Relaxed crystal structures

RbLaGeS4 (P21), relaxed in r2SCAN+rVV10:
{"group": "P2_1", "cell": {"a": 6.649, "b": 6.749, "c": 8.968, "beta": 108.23}, "sites": [["Rb", "2a", 0.2706, 0.75, 0.0653], ["La", "2a", 0.7668, 0.2329, 0.4476], ["Ge", "2a", 0.2116, 0.2601, 0.3175], ["S", "2a", 0.0105, -0.0073, 0.2873], ["S", "2a", 0.9762, 0.503, 0.2748], ["S", "2a", 0.409, 0.3002, 0.5665], ["S", "2a", 0.4068, 0.2592, 0.1618]]}

RbCuGeS3 (P2221), relaxed in r2SCAN+rVV10:
{"group": "P222_1", "cell": {"a": 5.324, "b": 9.322, "c": 5.264}, "sites": [["Rb", "2b", 0.2558, 0.5, 0], ["Ge", "2c", 0, 0.1457, 0.25], ["Cu", "2d", 0.5, 0.854, 0.25], ["S", "2a", 0.2526, 0, 0], ["S", "4e", 0.7559, 0.2774, 0.0124]]}

RbCuGe2S5 (P2221), relaxed in r2SCAN+rVV10:
{"group": "P222_1", "cell": {"a": 5.268, "b": 14.06, "c": 5.315}, "sites": [["Rb", "2b", 0.7609, 0.5, 0], ["Ge", "2c", 0, 0.0856, 0.25], ["Ge", "2d", 0.5, 0.2668, 0.25], ["Cu", "2c", 0, 0.7372, 0.25], ["S", "2a", 0.2513, 0, 0], ["S", "4e", 0.7392, 0.1681, -0.002], ["S", "4e", 0.2638, 0.3527, 0.0018]]}

RbAgGe2S5 (P2221), relaxed in r2SCAN+rVV10:
{"group": "P222_1", "cell": {"a": 5.479, "b": 13.732, "c": 5.68}, "sites": [["Rb", "2b", 0.7715, 0.5, 0], ["Ge", "2c", 0, 0.0827, 0.25], ["Ge", "2d", 0.5, 0.2646, 0.25], ["Ag", "2c", 0, 0.7365, 0.25], ["S", "2a", 0.2348, 0, 0], ["S", "4e", 0.7294, 0.1606, 0.0237], ["S", "4e", 0.2857, 0.356, 0.0171]]}

RbLiGe2S5 (P2221), relaxed in r2SCAN+rVV10:
{"group": "P222_1", "cell": {"a": 5.404, "b": 13.779, "c": 5.589}, "sites": [["Rb", "2b", 0.7624, 0.5, 0], ["Ge", "2c", 0, 0.0838, 0.25], ["Ge", "2d", 0.5, 0.266, 0.25], ["Li", "2c", 0, 0.7429, 0.25], ["S", "2a", 0.2396, 0, 0], ["S", "4e", 0.7316, 0.1629, 0.0181], ["S", "4e", 0.275, 0.3521, 0.01]]}

RbAgGe2S5 (P2221), relaxed in r2SCAN:
{"group": "P222_1", "cell": {"a": 5.522, "b": 13.829, "c": 5.742}, "sites": [["Rb", "2b", 0.769, 0.5, 0], ["Ge", "2c", 0, 0.0825, 0.25], ["Ge", "2d", 0.5, 0.2639, 0.25], ["Ag", "2c", 0, 0.7369, 0.25], ["S", "2a", 0.2304, 0, 0], ["S", "4e", 0.7313, 0.1608, 0.0276], ["S", "4e", 0.2872, 0.3542, 0.0178]]}

Rb2Ge5S11 (P1), relaxed in r2SCAN+rVV10:
{"group": "P1", "cell": {"a": 6.178, "b": 8.42, "c": 9.367, "alpha": 83.49, "beta": 75.37, "gamma": 107.03}, "sites": [["Rb", "1a", 0, 0, 0], ["Rb", "1a", 0.2964, 0.6517, 0.4305], ["Ge", "1a", 0.8425, 0.5017, 0.9087], ["Ge", "1a", 0.1054, 0.0939, 0.3822], ["Ge", "1a", 0.4594, 0.7448, 0.8577], ["Ge", "1a", 0.7502, 0.3259, 0.2967], ["Ge", "1a", 0.7079, 0.1882, 0.672], ["S", "1a", 0.6222, 0.2368, 0.9075], ["S", "1a", 0.8929, 0.8524, 0.3724], ["S", "1a", 0.2138, 0.5051, 0.8161], ["S", "1a", 0.479, 0.0858, 0.3004], ["S", "1a", 0.8183, 0.7131, 0.7575], ["S", "1a", 0.1135, 0.3153, 0.215], ["S", "1a", 0.4353, 0.944, 0.6806], ["S", "1a", 0.7335, 0.5435, 0.1446], ["S", "1a", 0.0766, 0.1851, 0.605], ["S", "1a", 0.3934, 0.8071, 0.0701], ["S", "1a", 0.6856, 0.4062, 0.5201]]}

RbGe3AsS5 (C2), relaxed in r2SCAN+rVV10:
{"group": "C2", "cell": {"a": 25.833, "b": 5.308, "c": 7.51, "beta": 104.14}, "sites": [["Rb", "4c", 0.1637, 0.74, 0.8612], ["Ge", "2a", 0, -0.0473, 0], ["Ge", "2b", 0, -0.0508, 0.5], ["Ge", "4c", 0.0686, 0.4251, 0.3034], ["Ge", "4c", 0.2116, 0.4158, 0.358], ["As", "4c", 0.9832, 0.667, 0.2349], ["S", "4c", 0.0741, 0.1873, 0.0617], ["S", "4c", 0.0736, 0.1904, 0.5577], ["S", "4c", 0.1394, 0.6714, 0.3683], ["S", "4c", 0.2075, 0.2411, 0.1034], ["S", "4c", 0.2213, 0.1962, 0.6175]]}

RbGe3AsS5 (P1), relaxed in r2SCAN+rVV10:
{"group": "P1", "cell": {"a": 6.248, "b": 7.293, "c": 11.361, "alpha": 88.5, "beta": 81.74, "gamma": 79.44}, "sites": [["Rb", "1a", 0, 0, 0], ["Rb", "1a", 0.7062, 0.0443, 0.6323], ["Ge", "1a", 0.47, 0.3505, 0.2788], ["Ge", "1a", 0.1876, 0.431, 0.8305], ["Ge", "1a", 0.8855, 0.5135, 0.4107], ["Ge", "1a", 0.6234, 0.6016, 0.9681], ["Ge", "1a", 0.3388, 0.6253, 0.5557], ["Ge", "1a", 0.4943, 0.8382, 0.2793], ["As", "1a", 0.2326, 0.3584, 0.4705], ["As", "1a", 0.3697, 0.6208, 0.157], ["S", "1a", 0.4438, 0.1016, 0.1711], ["S", "1a", 0.8204, 0.2718, 0.3137], ["S", "1a", 0.6864, 0.5458, 0.5919], ["S", "1a", 0.1371, 0.706, 0.7288], ["S", "1a", 0.5596, 0.8723, 0.8966], ["S", "1a", -0.029, 0.4938, 0.0068], ["S", "1a", 0.8461, 0.7878, 0.3134], ["S", "1a", 0.284, 0.8976, 0.4582], ["S", "1a", 0.1492, 0.1946, 0.7367], ["S", "1a", 0.5296, 0.3584, 0.8813]]}

RbGe3AsS5 (Cc), relaxed in r2SCAN+rVV10:
{"group": "Cc", "cell": {"a": 6.445, "b": 25.369, "c": 6.351, "beta": 107.12}, "sites": [["Rb", "4a", 0, 0.089, 0], ["Ge", "4a", 0.086, 0.2507, 0.3599], ["Ge", "4a", 0.1053, 0.3225, 0.8481], ["Ge", "4a", 0.1465, 0.4639, 0.8795], ["As", "4a", 0.4805, 0.2604, 0.463], ["S", "4a", 0.4651, 0.1081, 0.4642], ["S", "4a", 0.472, 0.3251, 0.972], ["S", "4a", 0.4847, 0.4567, 0.9994], ["S", "4a", 0.4864, 0.1726, 0.978], ["S", "4a", 0.489, 0.0312, 0.0107]]}
